Relaxed crystal structures

NaSnF5 (C2/c), relaxed in r2SCAN:
{"group": "C2/c", "cell": {"a": 9.179, "b": 6.64, "c": 7.994, "beta": 116.06}, "sites": [["Na", "4e", 0, 0.4789, 0.25], ["Sn", "4a", 0, 0, 0], ["F", "4e", 0, 0.0719, 0.25], ["F", "8f", 0.0214, 0.288, 0.9718], ["F", "8f", 0.2328, 0.0308, 0.6229]]}

Li2SnF6 (P-31m), relaxed in r2SCAN:
{"group": "P-31m", "cell": {"a": 4.924, "c": 4.554}, "sites": [["Li", "2c", "1/3", "2/3", 0], ["Sn", "1b", 0, 0, 0.5], ["F", "6k", 0.3269, 0, 0.2466]]}
